Relaxed structures: amorphous Bi43Pb37Ba20 oxide

A learned potential made each cell by melting and quenching, and DFT then relaxed it at 0 K.

A cell of the glass, with its volume free (Ba9Bi20O56Pb17), relaxed in r2SCAN+rVV10:
102
Lattice="12.9408 0 0 0 12.9408 0 0 0 12.9408" pbc="T T T"
O 5.519 1.786 0.02
O 1.903 6.444 0.026
Pb 10.145 4.714 0.142
Bi 7.658 1.772 0.242
Bi 6.518 10.124 0.248
Bi 0.978 4.62 0.353
Pb 11.208 0.044 0.609
O 9.209 6.515 0.667
Bi 4.297 7.172 0.753
Bi 2.663 10.556 0.944
O 6.264 7.969 1.174
Bi 4.764 3.698 1.655
Bi 4.772 0.106 1.813
Bi 1.362 1.054 1.818
O 4.55 10.727 1.874
O 2.456 4.404 2.045
O 7.624 10.391 2.039
O 6.719 2.768 2.23
O 12.713 12.657 2.245
O 3.747 2.022 2.381
O 1.796 9.432 2.518
O 12.645 7.148 2.637
Ba 8.653 7.93 2.557
O 2.734 12.572 2.769
Pb 8.219 12.408 2.921
Ba 12.191 9.756 3.103
Bi 1.829 7.339 3.173
O 0.715 2.247 3.419
Bi 8.433 3.776 3.439
Pb 11.871 5.303 3.505
O 10.053 11.511 3.604
O 4.643 4.298 3.752
Ba 5.807 9.679 3.86
Bi 2.375 3.593 4.037
O 9.248 5.824 4.111
O 9.475 2.183 4.335
Pb 5.839 6.197 4.315
O 4.078 7.723 4.259
O 1.159 5.314 4.544
Ba 11.92 0.571 4.638
O 10.359 8.567 4.593
Pb 2.857 11.497 4.793
Bi 5.562 2.191 4.869
O 7.316 11.602 4.882
O 7.088 3.827 5.111
O 1.183 8.156 5.076
O 7.666 8.25 5.416
O 12.003 10.96 5.383
O 11.644 6.02 5.631
Bi 9.822 10.872 5.641
Bi 9.691 7.02 5.779
O 4.544 12.711 5.807
O 1.411 12.568 6.082
O 9.869 12.934 6.312
O 4.221 2.841 6.352
Pb 0.661 6.472 6.373
Pb 3.657 8.103 6.36
O 6.871 1.337 6.474
Pb 9.054 1.969 6.52
O 5.394 6.598 6.477
O 5.43 9.756 6.627
Bi 6.39 12.133 6.67
Pb 0.472 10.565 6.918
Bi 6.918 8.454 7.362
Ba 2.937 1.083 7.615
Ba 5.902 4.388 7.57
O 8.335 10.013 8.215
O 11.668 10.854 8.336
Pb 10.364 9.119 8.627
O 4.093 5.154 9.309
Ba 1.741 4.49 9.503
O 0.97 1.842 9.654
Pb 4.024 7.308 9.839
O 6.895 4.807 9.909
O 1.853 7.066 10.012
Bi 11.585 6.065 10.094
O 3.877 1.679 10.179
Pb 8.506 3.394 10.182
Ba 8.538 11.742 10.413
Bi 12.232 11.41 10.525
O 10.844 0.013 10.571
Pb 11.803 2.119 10.57
O 10.566 10.047 10.611
O 7.325 1.432 10.942
O 9.797 5.402 10.9
Pb 5.073 4.164 11.108
O 12.728 4.721 11.205
Bi 5.398 0.336 11.329
Bi 2.111 1.45 11.445
O 11.805 7.563 11.493
Ba 7.607 6.831 11.697
O 4.924 6.458 11.808
Pb 1.139 8.15 11.777
O 2.315 3.525 11.994
O 8.244 9.467 12
O 8.143 3.769 12.414
O 12.688 1.402 12.476
Pb 10.473 9.123 12.667
O 11.905 11.085 12.697
O 3.543 8.896 12.757
O 6.937 12.345 12.757
O 3.792 12.719 12.905

A cell of the glass, with its volume free (Ba9Bi20O56Pb17), relaxed in r2SCAN+rVV10:
102
Lattice="12.9302 0 0 0 12.9302 0 0 0 12.9302" pbc="T T T"
O 5.981 9.376 0.016
Pb 2.755 2.046 0.187
O 12.442 11.486 0.202
O 8.611 1.53 0.263
Bi 11.342 0.341 0.609
O 1.005 0.777 0.81
O 9.859 11.834 1.208
Ba 9.612 3.815 1.424
O 6.07 6.663 1.554
O 6.951 11.661 1.739
O 4.554 3.722 1.794
Bi 4.738 12.356 1.784
O 11.833 5.091 2.022
Bi 4.205 5.822 2.032
O 2.031 11.451 2.004
O 5.97 1.162 2.134
Bi 8.153 0.448 2.226
Pb 11.233 10.374 2.15
O 3.32 1.075 2.525
Ba 6.338 9.232 2.592
Bi 0.224 3.746 2.817
O 12.009 12.362 2.917
Bi 1.343 0.202 3.15
O 11.456 2.556 3.286
O 7.959 2.774 3.418
O 4.135 8.033 3.523
O 9.005 9.834 3.549
Pb 4.799 2.462 3.566
Pb 7.336 5.008 3.86
O 5.044 5.303 3.963
Bi 2.732 9.846 3.956
O 4.557 10.936 3.997
O 9.258 0.142 4.348
Bi 9.265 7.928 4.338
O 7.202 7.543 4.695
Bi 11.302 0.289 4.826
Pb 10.743 4.214 4.768
O 0.032 4.412 4.817
O 1.74 11.757 4.801
Pb 4.944 7.099 5.283
Pb 7.885 1.958 5.475
Pb 8.744 11.053 5.524
Pb 0.773 6.548 5.72
O 10.886 11.338 5.776
O 10.138 2.321 5.941
O 7.424 4.309 5.973
O 3.077 9.687 6.114
O 11.489 6.917 6.175
O 9.362 8.724 6.27
Pb 5.008 10.856 6.324
Bi 11.578 8.926 6.984
Pb 1.793 11.38 6.985
Pb 3.084 4.124 7.088
Ba 8.886 6.13 7.177
O 1.316 5.218 7.372
O 3.753 12.239 7.458
O 0.552 8.036 7.714
Bi 10.533 2.343 8.033
O 10.338 4.378 8.176
Ba 6.497 3.478 8.417
O 8.581 1.828 8.475
O 4.349 5.271 8.743
Pb 5.613 7.184 8.651
O 2.815 2.735 8.829
O 10.834 8.436 8.936
Pb 7.476 11.925 8.935
Pb 2.292 8.349 8.996
Ba 12.415 5.894 9.112
O 7.271 5.846 9.167
Bi 1.028 1.752 9.323
O 9.039 10.665 9.741
Bi 8.911 8.482 9.858
Ba 4.402 0.418 10.066
O 0.101 3.423 10.094
O 5.843 10.883 10.216
O 1.864 6.63 10.347
O 5.091 2.931 10.572
Bi 3.6 4.507 10.615
Pb 8.943 4.605 10.677
O 9.962 6.527 10.684
O 5.116 7.781 10.684
O 1.163 9.309 10.73
O 7.404 0.238 10.801
Ba 11.643 10.434 10.796
O 1.902 0.877 11.015
Bi 9.158 1.418 11.09
Bi 4.634 9.683 11.42
O 10.648 12.877 11.483
O 9.547 8.9 11.833
O 12.514 6.119 11.861
O 10.632 3.655 12.031
Bi 1.168 7.668 12.117
Pb 12.737 3.905 12.259
O 4.842 5.362 12.267
Ba 7.982 11.042 12.347
Bi 6.526 6.655 12.386
O 12.162 8.606 12.646
O 4.006 0.19 12.739
O 7.872 4.926 12.694
Bi 10.689 7.108 12.658
Bi 1.624 11.873 12.834
Ba 6.191 2.894 12.893

A cell of the glass, with its volume free (Ba9Bi20O56Pb17), relaxed in r2SCAN+rVV10:
102
Lattice="12.954 0 0 0 12.954 0 0 0 12.954" pbc="T T T"
Pb 8.164 6.092 0.167
Ba 7.509 9.941 0.25
Ba 5.862 3.523 0.531
Pb 4.845 7.505 0.532
O 8.265 2.586 0.592
O 0.658 3.361 0.979
Bi 10.949 8.162 1.036
Pb 10.277 3.309 1.074
O 5.123 1.068 1.224
Pb 1.754 11.6 1.244
Pb 2.805 2.225 1.358
O 6.881 7.475 1.423
O 3.949 11.225 1.511
O 9.763 5.482 1.661
O 9.974 9.92 1.745
O 7.018 11.716 2.072
O 1.834 0.583 2.364
Bi 8.74 0.464 2.535
O 5.257 5.274 2.601
Bi 5.164 12.47 2.669
O 10.201 2.163 3.024
O 0.948 10.528 3.026
Ba 12.818 2.029 3.314
O 10.336 7.744 3.537
Bi 6.669 6.366 3.659
Bi 9.242 9.898 3.768
Bi 10.144 5.694 3.852
O 9.643 12.036 3.91
O 12.291 5.332 3.964
Ba 3.051 5.693 3.987
O 7.58 1.254 4.065
Bi 5.979 2.886 4.396
Ba 12.867 8.24 4.502
O 1.539 3.54 4.578
O 7.371 4.467 4.561
Pb 2.411 10.793 4.575
O 2.571 8.458 4.779
Bi 12.008 11.795 4.812
O 10.931 9.948 5.024
O 5.214 6.859 5.161
Bi 2.804 2.07 5.448
O 1.081 0.547 5.467
O 4.235 3.929 5.452
Ba 9.384 2.713 5.59
O 0.541 10.49 5.76
O 12 2.551 5.883
Bi 12.809 4.496 5.921
O 10.631 5.046 6.228
O 6.396 2.342 6.388
Bi 3.894 8.323 6.419
Bi 7.206 0.241 6.722
O 3.064 6.349 6.737
O 11.598 12.419 6.781
O 12.673 7.215 6.937
Pb 5.082 5.247 7.03
Bi 0.179 1.034 7.309
O 2.151 2.34 7.398
Pb 8.64 9.466 7.399
O 8.701 1.333 7.685
Pb 10.619 6.656 7.703
Pb 0.118 10.08 7.906
Pb 3.906 12.391 7.886
O 2.303 8.776 8.038
O 8.019 11.453 8.019
Pb 1.402 6.728 8.256
O 1.279 12.06 8.372
O 5.989 0.333 8.497
O 10.459 9.926 8.525
O 4.951 10.486 8.566
Ba 10.269 12.526 9.009
Ba 6.646 2.806 9.11
O 4.831 7.478 9.132
O 4.43 4.454 9.368
O 11.213 5.366 9.387
O 8.014 9.022 9.584
Bi 10.912 3.354 9.701
Pb 6.668 11.321 9.748
Pb 3.728 9.262 9.908
Ba 2.796 2.483 9.966
O 3.52 12.867 9.996
Pb 6.752 7.24 10.224
O 0.548 1.133 10.35
Bi 10.106 8.961 10.44
O 8.974 3.278 10.527
Bi 1.368 12.146 10.493
Bi 3.672 5.892 10.633
O 12.165 11.439 10.601
O 5.339 2.099 11.32
O 9.444 10.782 11.394
O 12.151 3.484 11.469
O 10.559 0.799 11.648
O 2.175 4.443 11.593
Pb 8.45 1.389 11.713
O 5.799 8.573 11.727
Bi 4.658 0.256 12.029
O 5.14 5.688 12.149
O 2.733 1.039 12.435
Pb 12.652 1.442 12.369
O 11.716 9.323 12.38
Bi 11.198 11.431 12.452
Bi 0.404 4.872 12.563
O 9.305 7.888 12.681

A cell of the glass, with its volume free (Ba9Bi18O52Pb16), relaxed in r2SCAN+rVV10:
95
Lattice="12.7693 0 0 0 12.7693 0 0 0 12.7693" pbc="T T T"
O 10.332 9.762 0.111
Ba 7.353 0.631 0.172
Ba 5.27 4.895 0.225
O 6.872 10.761 0.509
O 5.154 2.148 0.655
Pb 1.362 8.107 0.705
O 2.993 6.518 1.147
Pb 9.734 3.023 1.238
O 0.306 4.291 1.222
O 11.442 1.609 1.368
O 8.243 5.836 1.364
O 3.635 12.199 1.52
Ba 10.809 6.598 1.944
O 8.762 12.214 1.909
Bi 0.565 2.052 2.022
Bi 10.592 10.816 1.975
Pb 7.248 7.607 2.064
Bi 4.364 1.227 2.324
O 0.581 7.012 2.506
Pb 1.836 5.234 2.579
O 1.524 9.661 2.579
O 5.598 6.164 2.698
Pb 4.133 7.85 2.695
O 8.921 9.684 2.724
Bi 7.169 11.041 2.835
O 6.263 0.517 2.866
O 0.964 0.104 3.105
O 10.188 4.234 3.231
O 11.299 9.046 3.241
Bi 2.327 11.349 3.53
O 8.785 7.09 3.845
O 0.061 2.761 3.99
Ba 7.549 4.875 3.978
Pb 8.285 1.177 4.121
Pb 0.453 8.547 4.279
O 3.347 7.365 4.632
O 8.447 11.815 4.571
Bi 9.386 8.878 4.678
Bi 11.23 3.766 4.934
O 7.323 9.481 5.112
O 0.872 10.835 5.058
Bi 3.901 5.356 5.509
Ba 0.057 0.58 5.622
O 10.381 1.915 5.59
O 5.915 5.985 5.821
O 7.325 0.833 6.235
O 8.177 3.893 6.264
Ba 5.143 8.538 6.331
Ba 4.605 0.938 6.527
O 5.414 11.239 6.453
Bi 7.482 11.26 6.466
O 4.746 3.498 6.648
O 2.254 12.566 7.024
Pb 1.553 10.487 7.18
Pb 8.842 2.116 7.306
O 3.396 6.201 7.369
Pb 6.482 4.639 7.529
O 0.98 2.397 7.73
O 12.561 11.644 7.826
O 7.055 8.473 8.173
Pb 9.074 7.662 8.427
Bi 10.648 12.007 8.528
Bi 12.204 3.522 8.612
Ba 2.993 3.893 8.682
Ba 1.901 7.407 8.83
O 4.07 8.89 8.93
Bi 1.656 0.477 9.023
O 3.681 1.309 9.02
O 11.167 1.145 9.107
O 0.673 5.204 9.063
Bi 4.517 10.885 9.408
O 2.409 11.204 9.549
O 7.905 6.358 9.699
Bi 5.973 7.522 9.779
O 9.626 8.68 10.359
O 10.847 11.379 10.493
Pb 9.348 3.408 10.596
O 6.265 9.489 10.643
O 12.339 3.001 10.666
O 4.008 3.717 11.016
Bi 4.414 1.705 11.116
Pb 11.677 9.05 11.175
Pb 8.772 10.503 11.314
Pb 11.618 0.882 11.447
O 4.325 11.157 11.587
O 2.523 1.053 11.709
O 9.473 1.571 11.769
O 7.679 4.241 11.814
Bi 8.465 6.23 11.937
Bi 12.658 4.901 11.962
O 6.492 7.155 12.121
O 10.59 4.49 12.416
O 12.187 7.09 12.447
Pb 2.322 11.779 12.44
Bi 5.378 9.536 12.567

A cell of the glass, with its volume free (Ba9Bi20O56Pb17), relaxed in r2SCAN+rVV10:
102
Lattice="13.0045 0 0 0 13.0045 0 0 0 13.0045" pbc="T T T"
Pb 8.517 2.492 0.064
Bi 4.792 1.707 0.322
O 6.417 3.394 0.362
Bi 0.788 0.844 0.631
Pb 7.704 12.106 0.587
O 2.154 8.033 0.714
Bi 6.279 5.395 1.075
O 5.813 0.093 1.373
O 4.243 5.717 1.444
O 1.557 12 1.401
Pb 0.186 7.357 1.591
O 12.724 9.601 1.893
O 8.441 1.427 1.996
O 4.312 2.329 2.236
O 1.487 1.923 2.627
Pb 3.781 7.529 2.757
Pb 6.313 10.446 3.104
Bi 0.625 11.069 3.054
O 12.318 12.723 3.206
Bi 6.784 1.22 3.284
Ba 2.858 4.28 3.271
O 1.822 6.756 3.309
Pb 10.021 12.413 3.304
Pb 3.2 0.768 3.466
O 8.017 9.296 3.764
O 7.375 12.283 3.879
Pb 12.736 1.91 3.956
Bi 10.096 8.591 4.024
O 10.686 10.541 4.517
O 4.549 6.162 4.596
Bi 0.986 8.221 5.05
O 3.584 2.34 5.098
O 11.865 7.555 5.103
O 1.102 3.701 5.245
O 5.733 10.074 5.228
O 7.505 2.045 5.329
Pb 3.617 10.451 5.306
O 1.074 0.78 5.398
Ba 6.697 7.504 5.365
O 10.042 0.307 5.453
Bi 12.64 5.077 5.916
Ba 8.323 10.914 6.017
O 9.336 8.36 6.068
O 2.957 8.561 6.278
Ba 12.236 12.042 6.27
Ba 5.642 3.445 6.389
O 1.056 6.554 6.395
O 0.145 9.666 6.548
Bi 2.099 2.198 6.576
O 7.431 5.271 6.584
Pb 3.642 6.487 6.636
Bi 8.894 1.521 6.764
O 9.992 3.309 6.938
Bi 9.375 5.377 7.143
Pb 11.451 8.452 7.238
O 3.71 11.322 7.328
O 5.601 7.413 7.684
Bi 5.392 12.453 7.696
O 4.072 1.296 7.833
O 12.834 4.379 7.896
O 10.524 10.655 7.902
O 6.77 10.57 8.244
Ba 1.763 9.999 8.581
O 0.258 12.353 8.719
O 6.468 2.822 8.792
O 3.879 4.097 8.947
Pb 5.1 9.181 8.902
Ba 8.651 8.765 8.972
O 8.851 5.763 9.165
Pb 1.805 5.006 9.253
Pb 11.709 3.225 9.373
Ba 6.229 5.58 9.507
Bi 4.686 2.244 9.645
Bi 11.287 11.493 9.724
O 5.299 12.547 9.835
Bi 1.483 0.362 10.178
O 12.419 9.805 10.242
Pb 7.725 12.213 10.223
O 0.789 3.199 10.318
O 6.602 8.208 10.327
Bi 12.687 7.466 10.499
O 1.781 8.345 10.618
O 2.566 11.555 10.559
O 10.359 7.798 10.712
O 11.613 4.998 10.848
O 9.457 10.543 10.81
Pb 9.524 5.835 11.325
O 1.401 5.829 11.586
Bi 4.432 11.584 11.703
O 0.153 12.807 11.705
O 6.665 10.962 11.806
O 4.172 9.489 11.891
Bi 3.052 7.331 11.963
O 7.74 0.691 12.099
Pb 0.194 4.175 12.242
O 6.171 6.247 12.205
Bi 10.284 9.221 12.338
Bi 6.468 8.566 12.369
Ba 1.029 10.229 12.426
O 12.36 7.961 12.486
O 2.624 1.172 12.721
O 8.562 8.119 12.803

A cell of the glass, with its volume free (Ba9Bi20O56Pb17), relaxed in r2SCAN+rVV10:
102
Lattice="13.0266 0 0 0 13.0266 0 0 0 13.0266" pbc="T T T"
O 6.094 10.716 0.18
O 9.12 5.495 0.264
Pb 4.615 8.98 0.347
Ba 8.49 10.06 0.384
O 10.703 12.393 0.437
Pb 8.79 0.619 0.505
O 11.828 5.618 0.706
Ba 12.739 1.014 0.751
O 0.868 11.58 0.917
Pb 10.383 3.835 1.119
O 2.76 7.173 1.303
Bi 7.497 6.636 1.466
Bi 5.306 12.3 1.54
O 3.982 10.679 1.92
O 5.416 7.815 2.098
O 8.736 8.16 2.112
Pb 0.903 7.324 2.472
Bi 4.125 6.181 2.749
O 4.047 0.491 3.047
O 0.367 1.815 3.029
O 6.62 11.788 3.082
Bi 2.138 11.433 3.262
O 1.347 9.378 3.399
Bi 2.716 2.02 3.559
O 7.767 6.109 3.84
O 2.26 6.326 3.887
Ba 5.493 9.453 4.109
Bi 12.194 9.801 4.126
Bi 8.822 11.304 4.14
O 0.027 11.692 4.39
Pb 9.242 7.756 4.49
Bi 12.812 0.955 4.815
O 4.84 6.74 4.764
O 1.855 0.537 4.874
Ba 6.016 0.786 4.902
O 7.872 9.601 4.9
O 3.355 10.808 4.917
O 3.727 2.456 5.444
O 10.526 10.559 5.427
Bi 6.797 5.538 5.564
Ba 2.578 8.326 5.729
O 12.985 8.599 5.676
O 8.193 12.493 5.66
Ba 3.062 4.897 5.934
O 0.609 2.79 5.998
Bi 12.255 4.647 5.993
O 8.693 4.333 6.341
O 10.895 6.539 6.416
O 7.89 6.991 6.6
O 0.735 5.887 6.885
O 6.854 2.125 7.001
Pb 3.414 11.38 7.026
Pb 2.305 1.7 7.058
O 4.668 9.615 7.068
O 5.226 12.695 7.08
Pb 9.072 2.252 7.162
Pb 11.011 11.799 7.162
Ba 7.161 10.566 7.432
Bi 12.584 7.759 7.555
O 11.273 4.141 7.758
Bi 9.486 5.687 7.751
O 2.734 3.557 8.248
O 3.668 6.164 8.162
O 1.559 8.648 8.213
O 12.016 10.047 8.159
Bi 5.881 1.105 8.498
O 9.464 11.026 8.545
Pb 5.217 4.803 8.946
O 7.291 12.739 9.135
O 8.911 2.745 9.313
Bi 1.895 5.315 9.271
Ba 4.096 8.491 9.34
Bi 0.859 10.349 9.386
Pb 10.367 9.251 9.564
Ba 11.459 2.943 10.095
O 6.532 9.666 10.132
Pb 9.343 12.753 10.139
O 5.57 6.509 10.428
Pb 2.716 2.218 10.572
O 3.773 4.291 10.626
Pb 7.436 7.685 10.635
O 12.722 9.035 10.633
O 1.033 3.623 10.715
O 10.164 5.044 10.763
O 2.309 9.69 11.013
Pb 5.991 11.604 11.043
Pb 8.238 3.851 11.111
O 2.624 6.77 11.066
O 10.225 10.597 11.274
O 12.895 6.205 11.358
O 0.116 11.994 11.359
O 7.944 12.432 11.879
Bi 1.188 8.07 11.961
Bi 10.712 6.531 12.141
Pb 4.333 5.796 12.158
Bi 2.098 12.03 12.333
O 9.39 2.412 12.406
O 1.985 1.13 12.553
Bi 11.9 10.803 12.644
O 12.065 3.212 12.659
Bi 0.556 4.64 12.678
O 7.064 7.943 12.753
